Relaxed structures: amorphous SiO2/HfO2 with an oxide layer of 75% Yb and 25% La

Each slab has the added oxide between SiO2 below and HfO2 above. Learned potentials melted, quenched and relaxed it. DFT then relaxed only its middle, for up to 12 steps.

A slab (Hf24La2O108Si24Yb6), relaxed in r2SCAN:
164
Lattice="10.5 0 0 0 10.5 0 0 0 29" pbc="T T F"
O 7.79 6.24 5.184
O 4.939 6.402 5.236
O 10.41 6.859 5.175
O 6.233 4.165 5.41
O 9.533 4.225 5.515
O 0.733 9.463 5.546
O 2.525 7.428 5.559
O 2.498 0.951 5.724
Si 6.339 5.727 5.74
O 10.414 1.648 5.831
O 7.831 2.153 5.806
Si 9.263 5.832 5.767
Si 0.988 7.881 5.895
O 5.089 1.95 5.968
Si 1.001 0.464 6.172
Si 9.294 2.764 6.24
Si 6.422 2.822 6.277
Si 3.802 6.824 6.351
Si 3.625 1.691 6.636
O 2.949 3.075 7.123
O 6.349 5.993 7.346
O 4.55 7.909 7.317
O 3.467 5.588 7.385
O 9.305 6.053 7.391
O 0.857 7.606 7.497
O 1.061 4.887 7.734
O 0.977 0.293 7.778
O 7.126 8.416 7.821
O 3.947 0.714 7.87
O 9.174 3.035 7.864
O 6.599 3.22 7.864
Si 2.572 4.368 7.997
Si 0.24 6.236 8.127
Si 5.906 7.375 8.052
O 9.079 9.995 8.51
O 6.504 0.295 8.614
Si 7.905 3.385 8.841
Si 7.565 9.588 8.84
Si 0.038 10.428 9.003
Si 4.938 0.477 9.101
O 7.941 4.912 9.46
O 2.705 4.475 9.609
O 5.496 7.014 9.592
O 0.855 9.181 9.659
O 0.402 6.01 9.751
O 4.407 9.626 9.853
O 7.819 2.417 10.101
O 10.453 1.046 10.164
O 4.711 1.683 10.156
O 0.642 3.265 10.383
Si 1.27 4.739 10.395
O 7.775 9.253 10.487
Si 7.931 5.495 10.958
O 8.654 6.928 11.066
Si 5.232 6.695 11.166
Si 1.115 9.28 11.225
Si 1.009 1.837 11.264
Si 4.074 9.274 11.401
O 6.445 5.73 11.603
O 2.566 8.581 11.595
Si 4.205 1.728 11.7
O 3.902 5.959 11.738
Si 8.618 8.425 11.666
O 2.638 2.303 11.782
O 1.428 0.233 11.869
O 5.134 8.159 11.896
O 10.242 8.763 11.932
Yb 8.609 2.405 11.988
O 8.692 4.499 11.976
O 1.454 5.173 11.952
O 4.174 0.154 12.241
O 0.138 2.258 12.59
O 5.242 2.559 12.577
Si 2.712 5.734 12.818
O 8.01 8.557 13.149
O 2.164 6.864 13.824
O 3.111 4.542 13.902
Yb 1.744 2.61 14.122
O 8.441 2.811 14.08
La 9.123 5.085 14.25
La 1.728 9.352 14.344
Yb 5.173 3.545 14.38
O 6.741 4.987 14.706
O 0.687 0.926 14.958
O 3.561 2.259 15.1
O 8.139 0.239 15.209
O 10.254 8.557 15.208
Hf 8.165 8.791 15.18
O 3.79 9.759 15.272
Hf 9.387 1.705 15.409
O 0.256 3.617 15.351
O 8.406 6.777 15.614
Yb 2.422 5.704 15.782
O 4.49 6.331 15.83
O 6.285 8.175 15.895
O 6.226 2.442 15.983
Hf 6.575 6.161 16.207
Yb 4.685 1.058 16.34
O 2.253 7.718 16.377
Hf 4.252 8.275 16.472
O 0.338 5.9 16.645
Hf 0.158 7.907 17.05
O 9.114 2.516 17.239
O 8.796 8.996 17.34
O 2.103 4.105 17.402
Hf 10.484 4.096 17.467
O 8.335 4.951 17.561
O 4.973 9.843 17.64
O 5.696 4.958 17.679
O 1.206 9.498 17.714
Yb 6.899 3.157 17.807
O 4.661 2.301 18.174
O 4.495 7.422 18.527
O 1.684 1.76 18.849
Hf 3.053 3.157 18.82
O 9.81 7.268 18.946
O 7.062 7.22 19.328
Hf 8.596 8.874 19.288
Hf 1.539 10.406 19.337
Hf 8.63 5.7 19.39
Hf 5.326 5.804 19.405
Hf 5.166 9.094 19.413
O 10.252 4.537 19.465
O 6.934 4.6 19.908
O 3.657 4.761 19.862
O 3.416 9.889 19.92
O 6.938 9.902 19.867
O 10.199 9.947 19.935
O 1.671 3.192 21.535
O 5.168 3.191 21.535
O 8.669 3.192 21.536
O 1.667 8.442 21.536
O 5.17 8.442 21.538
O 8.669 8.442 21.538
O 1.671 0.467 21.731
O 5.172 0.466 21.731
O 8.669 0.466 21.736
O 1.673 5.717 21.728
O 5.169 5.717 21.732
O 8.67 5.715 21.735
Hf 3.42 4.603 22.02
Hf 6.919 4.603 22.02
Hf 10.421 4.603 22.019
Hf 3.42 9.854 22.02
Hf 6.92 9.853 22.025
Hf 10.42 9.852 22.023
Hf 1.671 1.939 23.118
Hf 5.171 1.938 23.119
Hf 8.67 1.938 23.12
Hf 1.672 7.187 23.118
Hf 5.17 7.188 23.121
Hf 8.671 7.188 23.121
O 3.421 0.791 23.545
O 6.919 0.79 23.549
O 10.421 0.79 23.545
O 3.42 3.231 23.491
O 6.916 3.23 23.491
O 10.421 3.229 23.489
O 3.421 6.04 23.547
O 6.918 6.041 23.545
O 10.423 6.038 23.544
O 3.416 8.481 23.49
O 6.919 8.48 23.496
O 10.42 8.477 23.493

A slab (Hf24La2O108Si24Yb6), relaxed in r2SCAN:
164
Lattice="10.5 0 0 0 10.5 0 0 0 29" pbc="T T F"
O 8.519 3.264 5.242
O 7.074 5.351 5.171
O 4.987 6.878 5.331
O 9.658 9.838 5.362
O 0.181 1.954 5.51
O 0.359 4.674 5.523
O 10.15 7.222 5.534
O 5.812 2.971 5.609
O 3.707 4.437 5.646
O 2.232 6.563 5.601
O 7.643 7.976 5.612
Si 7.146 3.866 5.84
Si 6.57 6.749 5.821
Si 9.993 3.36 5.934
Si 3.713 6.039 5.994
Si 9.18 8.419 6.038
Si 0.732 6.16 6.102
Si 0.029 0.477 6.162
O 3.584 1.677 6.254
Si 4.358 3.107 6.343
O 1.559 10.446 6.37
Si 2.772 0.63 7.213
O 6.54 6.491 7.41
O 9.819 3.483 7.545
O 7.267 3.893 7.464
O 9.779 0.637 7.606
O 3.912 6.239 7.598
O 0.684 6.24 7.732
O 9.44 8.628 7.657
O 3.672 9.899 7.814
O 4.418 3.445 7.913
O 2.139 1.494 8.441
Si 8.556 4.02 8.419
Si 5.299 6.483 8.422
O 8.817 5.601 8.742
Si 9.726 9.904 8.683
O 5.308 8.022 8.936
Si 10.331 6.065 9.118
Si 4.472 9.385 9.163
O 0.655 10.062 9.412
Si 4.696 3.797 9.455
O 5.462 5.275 9.509
Si 1.409 0.95 9.8
O 5.387 0.064 9.854
O 8.6 3.354 9.895
O 8.659 9.578 9.862
O 0.355 4.792 10.037
O 5.686 2.692 10.057
O 10.13 7.361 10.063
O 3.288 8.906 10.127
O 0.392 2.103 10.222
O 3.435 3.935 10.493
Si 10.112 3.427 10.624
Si 8.835 8.181 10.739
Si 5.745 1.28 10.916
O 7.559 7.245 10.877
O 2.335 0.59 11.073
Si 2.82 9.572 11.516
O 7.117 1.383 11.719
La 7.291 5.228 11.783
O 1.456 8.783 11.894
O 4.533 1.312 12.012
Si 3.515 4.498 12.034
O 9.872 3.572 12.182
O 9.325 8.617 12.241
O 4.991 5.014 12.421
O 2.381 5.563 12.406
O 3.825 9.152 12.681
Si 0.271 8.615 12.961
O 3.342 3.306 13.247
Yb 0.408 5.138 13.312
O 8.876 5.742 13.297
Si 3.975 1.734 13.468
Yb 7.407 1.91 13.735
O 0.709 7.23 13.67
Yb 2.913 7.52 13.678
O 0.217 9.744 14.093
O 6.823 4.412 14.212
O 3.007 0.85 14.339
O 5.326 2.142 14.331
O 7.313 0.022 14.489
Hf 4.902 4.29 14.681
O 3.933 6.065 14.926
O 8.729 2.934 15.165
Hf 8.506 5.2 15.205
Yb 8.85 9.245 15.235
O 0.029 4.976 15.371
O 8.154 7.156 15.591
O 2.71 8.489 15.577
Yb 1.495 0.096 15.723
Yb 5.774 10.292 15.972
O 9.657 0.56 16.054
O 0.76 2.532 16.088
Si 9.683 2.138 16.215
O 5.356 8.255 16.294
O 4.52 3.84 16.491
Hf 3.743 7.159 16.725
O 7.532 9.356 16.889
O 7.37 5.1 16.951
O 0.324 9.151 17.107
Hf 6.978 7.345 17.237
Hf 0.928 4.26 17.291
O 5.849 0.878 17.638
O 2.475 5.511 17.626
O 2.339 0.461 17.725
O 9.12 2.426 17.736
O 5.279 6.267 17.817
O 9.799 5.21 17.971
Hf 8.094 4.032 18.43
Hf 4.74 4.321 18.426
O 3.074 7.926 18.505
Hf 1.578 9.27 18.556
La 8.886 10.302 18.609
O 1.288 3.024 18.72
O 8.256 7.758 18.72
O 6.364 3.252 18.962
O 3.957 2.652 19.226
Hf 5.59 1.284 19.51
Hf 2.318 1.554 19.518
Hf 2.29 6.385 19.646
Hf 9.535 6.541 19.629
O 0.638 7.788 19.574
O 0.756 0.087 19.875
O 3.967 0.196 20.012
O 7.303 0.231 20.002
O 7.978 5.218 19.971
O 3.909 5.295 20
O 0.676 5.313 20.077
O 2.323 1.364 21.671
O 5.828 1.361 21.67
O 9.326 1.364 21.674
O 2.323 6.615 21.672
O 5.828 6.611 21.668
O 9.329 6.612 21.668
O 2.327 4.085 21.867
O 5.827 4.084 21.86
O 9.327 4.084 21.869
O 2.325 9.337 21.869
O 5.827 9.333 21.863
O 9.326 9.335 21.864
Hf 0.577 5.2 22.156
Hf 4.077 5.199 22.152
Hf 7.577 5.198 22.15
Hf 4.077 10.449 22.153
Hf 0.575 10.451 22.156
Hf 7.577 10.45 22.154
Hf 2.326 2.612 23.256
Hf 5.826 2.613 23.253
Hf 9.326 2.613 23.26
Hf 2.325 7.863 23.257
Hf 5.827 7.861 23.253
Hf 9.325 7.862 23.254
O 0.576 1.318 23.631
O 4.076 1.316 23.625
O 7.577 1.318 23.63
O 0.574 6.568 23.63
O 4.078 6.565 23.626
O 7.577 6.567 23.623
O 0.577 3.761 23.683
O 4.077 3.758 23.679
O 7.573 3.761 23.68
O 0.573 9.011 23.681
O 4.077 9.008 23.68
O 7.575 9.009 23.681

A slab (Hf24La2O108Si24Yb6), relaxed in r2SCAN:
164
Lattice="10.5 0 0 0 10.5 0 0 0 29" pbc="T T F"
O 1.726 0.815 5.386
O 8.563 4.352 5.439
O 8.873 7.211 5.519
O 9.904 9.843 5.507
O 4.494 1.259 5.585
O 7.326 1.817 5.71
O 9.898 2.016 5.744
O 2.766 3.223 5.767
Si 0.227 0.651 6.048
O 5.592 3.574 5.991
O 6.58 5.995 6.048
Si 2.967 1.622 6.078
Si 8.563 2.838 6.125
Si 8.208 5.837 6.095
Si 5.797 2.002 6.253
O 1.761 5.754 6.272
Si 9.53 8.482 6.334
Si 2.728 4.519 6.721
Si 5.654 4.928 6.856
O 0.451 7.987 6.888
O 4.114 5.325 6.982
Si 1.43 6.865 7.423
O 8.553 8.902 7.548
O 0.432 0.506 7.664
O 2.876 1.287 7.672
O 8.455 3.114 7.739
O 8.64 5.703 7.666
O 5.712 1.647 7.823
O 2.188 3.916 8.136
O 2.737 7.598 8.053
O 6.353 4.644 8.303
O 4.376 9.691 8.406
Si 7.969 4.474 8.513
Si 1.719 0.686 8.647
O 0.811 6.047 8.675
Si 5.376 0.411 8.838
Si 8.082 9.222 9.045
O 6.681 10.021 8.966
Si 3.282 8.702 9.061
Si 1.492 4.767 9.346
O 2.042 9.723 9.302
O 9.078 10.186 9.87
O 1.604 1.626 9.971
O 0.333 3.912 9.999
O 7.896 7.903 10.006
O 8.259 4.376 10.092
O 4.934 1.169 10.187
O 3.862 7.778 10.299
O 2.37 5.372 10.532
O 4.909 5.235 10.661
O 9.215 2.108 10.803
Si 9.551 3.656 10.865
Si 3.688 6.204 10.933
Si 9.397 0.545 11.191
Si 1.622 1.1 11.541
O 0.38 0.069 11.613
Si 8.078 7.407 11.557
O 9.575 6.82 11.735
Si 4.599 0.831 11.771
O 3.023 0.409 11.859
La 6.333 4.045 11.952
O 6.87 6.432 12.037
O 5.383 10.02 12.187
O 9.498 4.303 12.331
O 8.47 0.491 12.494
O 3.627 6.63 12.498
O 4.895 2.19 12.587
Yb 5.307 8.024 12.554
O 7.696 8.594 12.63
O 1.296 2.226 12.654
Si 9.91 5.796 12.982
O 0.894 5.833 13.593
Si 8.261 9.813 13.604
O 7.041 3.09 13.961
Yb 3.012 5.375 14.205
O 8.855 6.086 14.166
Si 1.514 2.419 14.304
O 9.618 9.384 14.309
O 2.926 3.244 14.369
O 5.151 4.952 14.366
O 5.223 7.949 14.624
O 7.093 10.368 14.564
Yb 5.07 2.728 14.748
O 0.22 3.261 14.803
O 1.694 1.023 15.166
Yb 8.703 2.827 15.171
Yb 6.838 6.13 15.155
O 4.653 0.765 15.582
Hf 5.777 9.499 15.744
Yb 0.268 10.007 15.904
La 0.068 5.884 16.024
O 7.4 8.047 16.004
O 8.11 4.649 16.09
O 2.218 5.182 16.175
O 9.2 1.074 16.292
O 1.242 7.933 16.445
Hf 3.281 1.062 17.073
O 4.434 2.998 17.093
O 4.211 9.415 17.253
O 1.949 2.566 17.6
O 6.759 9.93 17.613
O 1.744 10.212 17.594
O 7.193 2.671 17.689
O 6.537 6.231 17.665
Hf 3.015 4.358 17.834
O 3.648 6.374 17.894
Hf 7.957 7.986 17.877
Hf 2.684 8.149 17.855
Hf 8.216 0.905 18.004
O 9.192 6.464 17.97
O 9.431 9.434 17.979
O 9.83 3.76 18.057
Hf 8.126 4.711 18.067
O 4.397 1.059 18.822
Hf 5.641 2.756 19.056
O 9.713 1.197 19.227
Hf 0.652 2.775 19.16
Hf 5.239 6.362 19.225
Hf 5.4 9.807 19.208
Hf 0.508 10.013 19.246
O 4.502 4.432 19.269
O 1.788 4.403 19.493
O 4.296 8.174 19.473
O 1.566 8.295 19.5
O 6.863 8.111 19.581
O 6.832 1.008 19.663
O 1.685 1.057 19.746
O 6.963 4.46 19.668
O 0.447 2.815 21.278
O 5.697 2.815 21.284
O 0.445 6.317 21.279
O 5.694 6.318 21.284
O 0.444 9.815 21.279
O 5.693 9.816 21.285
O 2.976 2.816 21.477
O 8.224 2.817 21.481
O 2.973 6.316 21.478
O 8.222 6.319 21.482
O 2.972 9.816 21.478
O 8.222 9.817 21.481
Hf 1.861 1.067 21.762
Hf 7.111 1.067 21.77
Hf 1.863 4.564 21.762
Hf 7.112 4.567 21.768
Hf 1.86 8.066 21.762
Hf 7.109 8.068 21.771
Hf 4.447 2.815 22.868
Hf 9.7 2.816 22.866
Hf 4.445 6.315 22.868
Hf 9.698 6.317 22.865
Hf 4.444 9.816 22.869
Hf 9.698 9.816 22.866
O 0.493 1.067 23.233
O 5.742 1.066 23.241
O 0.494 4.564 23.233
O 5.742 4.566 23.238
O 0.493 8.067 23.236
O 5.741 8.066 23.243
O 3.3 1.067 23.291
O 8.553 1.067 23.294
O 3.301 4.566 23.292
O 8.554 4.569 23.293
O 3.3 8.066 23.29
O 8.553 8.068 23.294

A slab (Hf24La2O108Si24Yb6), relaxed in r2SCAN:
164
Lattice="10.5 0 0 0 10.5 0 0 0 29" pbc="T T F"
O 9.453 1.031 5.184
O 2.692 1.472 5.197
O 0.976 9.902 5.176
O 3.265 4.152 5.419
O 4.354 6.725 5.442
O 9.105 8.671 5.383
O 3.424 9.337 5.369
O 8.498 3.562 5.566
Si 9.963 10.041 5.696
O 0.69 3.065 5.815
Si 2.359 10.477 5.791
Si 2.338 2.895 5.947
O 5.934 4.643 5.854
O 8.193 6.123 5.91
Si 9.647 2.476 5.979
Si 4.397 5.188 6.057
Si 4.208 8.184 6.189
Si 7.524 4.675 6.294
Si 8.807 7.499 6.516
O 5.645 8.907 6.468
O 9.979 10.101 7.318
O 2.252 0.192 7.423
O 10.143 7.243 7.379
O 9.347 2.107 7.542
O 2.799 2.696 7.503
O 3.351 7.867 7.542
O 3.961 5.355 7.626
O 7.769 8.031 7.623
O 7.481 0.161 7.67
Si 6.704 9.219 7.653
O 7.533 4.379 7.881
Si 9.003 0.622 8.099
Si 2.952 1.328 8.368
Si 3.072 6.487 8.378
O 1.5 6.109 8.511
O 4.458 0.77 8.632
Si 0.25 7.075 8.865
O 5.972 9.239 9.104
Si 6.894 4.422 9.374
O 9.14 0.556 9.7
O 0.868 8.333 9.712
Si 5.427 0.133 9.757
O 2.172 1.392 9.778
O 6.471 5.966 9.753
O 9.642 6.362 9.844
O 3.823 6.652 9.795
O 5.583 3.558 9.864
O 8.167 3.843 10.171
O 6.66 1.048 10.311
O 0.372 3.179 10.314
O 3.015 3.678 10.607
Si 5.171 6.398 10.639
Si 1.813 2.58 10.836
Si 8.142 0.795 10.97
Si 9.459 3.446 11.015
O 4.503 10.232 11.007
Si 4.554 3.685 11.185
Si 1.208 8.425 11.336
Si 9.675 6.347 11.48
O 5.443 7.77 11.482
O 4.888 5.217 11.712
O 2.811 8.354 11.663
O 8.921 2.075 11.789
O 0.576 7.016 11.914
Si 4.286 8.909 11.877
O 9.662 4.756 11.989
O 0.591 9.707 12.043
O 8.07 10.142 12.063
O 8.44 6.974 12.279
O 1.716 2.186 12.405
O 4.65 2.694 12.412
Yb 7.159 8.542 13.051
O 4.819 9.25 13.369
La 0.265 0.663 13.551
Yb 3.239 2.656 14.012
La 8.494 5.23 14.174
O 2.463 0.455 14.591
O 3.489 4.734 14.598
O 2.442 8.024 14.646
O 0.5 5.081 14.681
O 6.451 6.756 14.695
O 8.011 9.195 14.784
O 6.682 3.938 14.95
Hf 3.654 9.383 15.037
O 1.25 2.571 15.283
Hf 5.209 5.244 15.376
O 9.334 3.366 15.725
Si 0.383 3.877 15.741
Yb 2.066 6.305 15.731
O 8.875 6.572 15.846
O 3.873 2.266 16.073
O 5.431 9.166 16.069
Hf 7.448 7.976 16.162
O 4.095 6.529 16.555
Hf 2.138 1.219 16.68
Yb 7.525 3.185 16.791
O 3.112 9.948 17.046
O 0.98 4.554 17.114
O 0.337 0.662 17.31
O 5.408 4.428 17.264
O 1.178 7.339 17.495
O 7.78 4.944 17.749
O 8.66 8.213 17.749
Yb 9.774 6.272 17.793
O 5.5 0.85 18.027
O 6.182 7.761 17.979
Hf 4.836 9.389 17.979
Yb 4.385 2.832 18.2
O 2.356 2.361 18.317
O 8.345 1.883 18.454
Hf 4.702 6.092 18.46
O 9.843 4.356 19.031
O 3.327 4.763 18.956
O 3.68 7.899 18.966
Hf 10.12 0.728 19.106
Hf 1.319 4.063 19.206
Hf 1.71 7.893 19.328
Hf 6.904 0.946 19.486
Hf 7.59 8.174 19.473
O 8.467 10.042 19.595
Hf 8.013 4.722 19.686
O 8.703 6.537 19.77
O 0.683 9.569 19.812
O 6.004 2.724 19.88
O 6.089 5.976 19.921
O 0.958 6.128 19.871
O 5.923 9.564 19.854
O 0.429 2.366 19.978
O 1.916 0.852 21.571
O 7.167 0.852 21.573
O 1.916 4.346 21.569
O 7.165 4.348 21.574
O 7.164 7.849 21.572
O 1.914 7.851 21.566
O 4.638 0.847 21.761
O 9.888 0.855 21.767
O 4.638 4.344 21.765
O 9.886 4.35 21.765
O 4.636 7.846 21.763
O 9.887 7.851 21.767
Hf 0.506 2.603 22.055
Hf 5.756 2.596 22.054
Hf 0.501 6.1 22.05
Hf 5.752 6.096 22.054
Hf 0.502 9.602 22.053
Hf 5.753 9.597 22.053
Hf 3.17 0.846 23.154
Hf 8.419 0.851 23.158
Hf 3.167 4.344 23.155
Hf 8.418 4.348 23.158
Hf 3.165 7.845 23.152
Hf 8.415 7.849 23.157
O 1.875 2.6 23.53
O 7.124 2.6 23.53
O 1.871 6.101 23.522
O 7.12 6.103 23.529
O 1.872 9.597 23.526
O 7.122 9.6 23.529
O 4.317 2.593 23.579
O 9.567 2.602 23.583
O 4.312 6.094 23.578
O 9.563 6.098 23.579
O 4.314 9.596 23.576
O 9.564 9.601 23.578

A slab (Hf24La2O108Si24Yb6), relaxed in r2SCAN:
164
Lattice="10.5 0 0 0 10.5 0 0 0 29" pbc="T T F"
O 9.097 1.572 5.094
O 8.231 4.339 5.183
O 7.171 6.848 5.184
O 8.261 9.441 5.24
O 0.413 10.182 5.483
Si 9.341 0.075 5.745
O 3.192 10.084 5.835
Si 8.939 3.014 5.886
O 5.529 4.785 5.854
Si 7.1 5.345 5.864
Si 7.196 8.347 5.872
O 5.653 8.899 5.89
O 5.599 0.946 6.068
O 2.897 3.779 6.307
O 10.487 3.394 6.397
Si 4.717 10.113 6.455
Si 1.708 10.411 6.467
O 1.726 1.472 6.906
O 7.702 2.66 6.91
Si 4.393 4.19 6.913
Si 1.526 3.075 6.971
Si 6.295 1.896 7.207
O 9.164 0.213 7.363
O 7.541 5.536 7.424
O 7.702 8.119 7.401
O 5.116 2.912 7.609
O 1.435 9.415 7.723
O 4.138 5.215 8.146
O 4.487 10.1 8.064
O 6.744 0.899 8.398
Si 7.386 6.855 8.368
O 1.603 3.578 8.504
O 3.323 7.566 8.494
Si 8.28 0.438 8.683
O 5.848 6.997 8.867
Si 2.084 8.502 8.878
Si 4.35 6.466 9.095
O 9.055 1.803 9.206
O 2.995 1.523 9.285
O 0.879 7.545 9.394
Si 3.866 0.187 9.513
O 8.283 6.449 9.653
Si 2.142 2.793 9.823
O 8.344 9.848 9.864
O 2.715 9.56 9.994
O 0.804 2.324 10.619
Si 9.683 2.392 10.56
O 4.165 6.078 10.641
O 3.071 3.706 10.723
O 9.197 3.96 10.662
O 4.798 0.472 10.803
Si 8.738 5.499 10.916
Si 0.442 7.612 10.949
O 10.483 9.196 11.116
Si 9.089 10.039 11.334
O 9.97 6.418 11.46
O 9.237 1.178 11.614
Si 3.889 4.772 11.64
O 1.704 7.526 11.898
O 5.361 4.112 11.951
O 7.543 5.51 12.023
O 4.39 9.056 12.432
Si 4.758 0.157 12.475
O 8.264 9.422 12.525
Yb 2.108 9.619 12.464
Si 6.719 4.262 12.824
La 6.422 7.971 12.921
O 7.625 2.977 12.959
O 3.135 5.185 12.953
O 6.133 0.446 13.207
O 3.438 0.752 13.266
O 0.329 10.482 13.49
Yb 1.386 6.255 13.703
O 0.4 4.333 13.855
La 8.169 1.129 14.048
O 6.358 4.859 14.289
O 2.115 8.56 14.252
O 10.165 7.436 14.84
O 6.909 8.263 14.861
Hf 0.353 9.284 14.989
Si 0.391 3.511 15.198
O 2.621 6.192 15.347
Yb 3.248 0.931 15.584
O 9.842 2.294 15.599
O 1.843 2.827 15.684
Si 6.753 4.724 15.904
Yb 3.433 4.405 16.026
O 4.494 2.496 16.068
Yb 8.346 7.632 16.184
Yb 3.009 8.064 16.189
O 8.009 5.609 16.27
O 4.434 9.694 16.261
O 1.671 9.867 16.434
O 6.918 3.245 16.544
O 0.08 4.498 16.516
O 9.503 9.56 16.501
O 5.386 5.401 16.559
Hf 10.445 2.56 17.699
O 2.467 5.209 17.736
O 6.631 0.553 17.801
Hf 5.592 2.372 17.834
O 1.524 7.743 17.877
O 6.794 8.004 17.864
Hf 0.512 5.801 18.02
O 4.231 7.599 17.985
Hf 0.217 9.414 18.139
Hf 5.288 9.528 18.066
O 4.016 1.042 18.163
O 0.925 0.891 18.312
O 9.499 7.247 18.308
Hf 5.355 5.989 18.547
O 8.896 2.053 18.592
O 4.581 3.993 18.628
O 0.501 4.022 18.942
O 9.124 9.671 19.346
Hf 2.617 0.643 19.521
Hf 7.74 0.789 19.528
Hf 7.95 7.924 19.524
Hf 2.726 4.382 19.571
Hf 2.809 7.724 19.572
O 3.9 9.471 19.586
O 6.402 2.246 19.855
O 6.783 6.238 19.886
O 1.405 9.414 19.936
O 2.218 2.506 20.001
O 1.396 6.126 19.968
O 3.964 6.073 19.98
O 6.621 9.496 19.987
O 2.619 0.778 21.638
O 7.871 0.786 21.644
O 2.621 4.282 21.639
O 7.871 4.276 21.644
O 2.621 7.78 21.643
O 7.87 7.78 21.643
O 0.092 0.78 21.833
O 5.343 0.781 21.834
O 0.093 4.281 21.835
O 5.343 4.279 21.837
O 0.092 7.781 21.837
O 5.344 7.779 21.838
Hf 1.208 2.531 22.119
Hf 6.461 2.53 22.13
Hf 1.209 6.031 22.125
Hf 6.458 6.029 22.127
Hf 1.208 9.53 22.123
Hf 6.458 9.532 22.125
Hf 3.871 0.779 23.223
Hf 9.124 0.78 23.228
Hf 3.871 4.278 23.226
Hf 9.124 4.279 23.228
Hf 3.872 7.779 23.227
Hf 9.123 7.78 23.227
O 2.577 2.531 23.593
O 7.828 2.533 23.607
O 10.272 2.529 23.648
O 2.577 6.03 23.6
O 7.828 6.031 23.6
O 2.578 9.534 23.598
O 5.018 9.53 23.649
O 7.828 9.534 23.598
O 5.019 2.528 23.652
O 5.019 6.029 23.651
O 10.27 6.03 23.651
O 10.27 9.53 23.651

A slab (Hf24La2O108Si24Yb6), relaxed in r2SCAN:
164
Lattice="10.5 0 0 0 10.5 0 0 0 30" pbc="T T F"
O 8.393 4.509 5.48
O 8.244 7.063 5.47
O 7.973 9.884 5.554
O 0.347 5.81 5.691
O 7.394 2.097 5.822
O 5.726 4.216 5.955
O 3.001 4.612 5.984
Si 9.213 5.822 6.006
O 9.852 1.128 6.158
Si 8.248 0.815 6.33
Si 7.237 3.66 6.258
Si 8.273 8.459 6.311
O 0.649 3.451 6.402
Si 1.443 4.853 6.494
O 4.195 2.248 6.591
Si 4.308 3.884 6.678
O 9.821 8.393 6.748
Si 0.405 1.994 7.038
O 1.873 1.411 7.289
O 9.158 5.789 7.633
O 1.326 9.439 7.558
Si 3.43 1.327 7.679
O 7.431 8.527 7.727
O 3.8 10.243 7.783
O 7.784 0.582 7.884
O 7.485 3.846 7.871
O 1.698 5.361 8.025
Si 0.031 8.687 8.151
O 4.382 4.26 8.282
O 3.086 7.684 8.345
O 10.147 2.132 8.434
Si 2.68 9.255 8.406
Si 8.338 4.94 8.729
Si 7.905 9.722 8.765
Si 1.965 6.646 8.964
O 0.535 7.417 9.021
O 9.495 9.501 9.095
O 3.798 1.893 9.151
Si 4.489 3.276 9.591
O 9.496 4.278 9.639
Si 10.422 2.956 9.812
O 1.467 3.505 9.805
O 7.438 5.732 9.871
O 2.488 9.786 9.923
O 7.056 9.62 10.111
O 5.92 2.881 10.184
O 2.275 6.034 10.414
Si 2.251 4.46 10.831
O 3.775 3.968 10.864
O 10.184 2.365 11.265
O 7.608 1.268 11.368
Si 6.721 2.564 11.534
Si 7.462 5.467 11.52
Si 2.501 9.58 11.495
O 7.739 3.822 11.646
Si 7.391 10.171 11.638
O 1.554 8.448 11.963
O 8.94 5.849 12.144
O 8.793 9.563 12.132
O 1.544 4.348 12.285
O 3.387 10.451 12.404
O 6.238 5.822 12.464
Yb 9.681 3.782 12.726
La 9.979 7.877 12.66
O 6.214 9.972 12.682
O 5.928 2.538 12.975
Si 1.955 4.765 13.85
O 3.072 5.89 13.92
O 8.396 2.855 14.106
O 0.405 5.129 14.275
La 4.735 10.186 14.34
Si 6.827 2.662 14.36
Yb 5.149 5.869 14.408
O 5.764 7.917 14.506
O 2.457 3.398 14.55
O 8.595 7.83 14.756
O 0.908 8.113 14.946
O 2.391 0.728 14.981
O 6.472 1.317 15.248
O 6.257 3.977 15.185
Si 7.107 7.884 15.423
Yb 10.075 6.49 15.648
Si 2.338 2.209 15.659
Yb 0.724 10.098 15.657
O 6.974 6.37 16.075
O 0.778 2.292 16.213
O 7.032 9.203 16.396
O 4.116 6.052 16.494
Yb 2.517 7.583 16.572
O 4.023 9.19 16.556
O 9.448 0.213 16.654
O 3.495 2.322 16.758
Hf 7.488 0.605 16.866
Hf 7.26 4.548 16.874
O 9.184 5.029 16.956
O 8.053 2.646 17.077
O 0.875 6.375 17.307
O 0.993 9.11 17.459
Hf 10.028 2.276 17.721
O 6.023 0.449 18.311
O 5.855 4.169 18.3
Hf 4.689 9.07 18.402
Hf 4.319 5.853 18.483
O 0.733 0.946 18.638
Yb 4.447 2.131 18.557
O 6.017 7.41 18.584
O 3.358 7.604 18.637
O 9.2 7.711 18.637
Hf 10.104 5.784 18.675
Hf 10.027 9.652 18.678
O 8.548 0.84 18.827
O 0.142 3.754 18.899
O 2.833 4.672 18.927
O 3.55 0.029 19.218
O 8.056 5.496 19.386
Hf 7.492 7.587 19.9
O 3.015 2.351 20.039
Hf 6.991 0.424 20.179
Hf 1.926 0.634 20.228
O 6.047 2.321 20.289
Hf 1.713 3.886 20.342
Hf 6.669 4.313 20.276
O 5.027 5.434 20.4
O 5.912 9.222 20.43
O 8.429 9.431 20.374
O 0.539 9.581 20.44
O 0.6 5.798 20.48
O 0.706 2.139 20.956
O 6.806 6.527 21.549
O 9.042 7.512 21.739
O 8.374 3.57 21.831
O 3.355 3.995 22.043
Hf 9.78 9.525 22.117
O 3.372 0.616 22.203
O 5.986 0.613 22.152
O 8.693 0.718 22.181
O 5.883 4.06 22.162
O 3.422 7.465 22.168
O 0.601 4.088 22.386
Hf 10.431 6.084 22.369
Hf 4.862 2.342 22.539
Hf 10.03 2.286 22.646
Hf 4.968 5.875 22.569
O 0.673 0.429 22.711
O 0.694 8.033 22.916
Hf 4.769 9.554 22.882
Hf 7.544 7.296 23.241
O 5.568 7.823 23.371
Hf 7.455 3.988 23.564
O 8.847 5.721 23.576
Hf 7.322 0.675 23.717
Hf 2.148 4.091 23.689
O 8.283 9.196 23.679
Hf 2.248 0.811 23.85
Hf 2.389 7.437 23.826
O 6.216 2.427 24.047
O 3.495 2.412 24.079
O 3.574 5.703 24.088
O 6.417 5.662 24.066
O 1.119 5.846 24.13
O 8.691 2.345 24.199
O 1.018 2.421 24.251
O 2.949 9.392 24.274
O 5.706 10.232 24.457
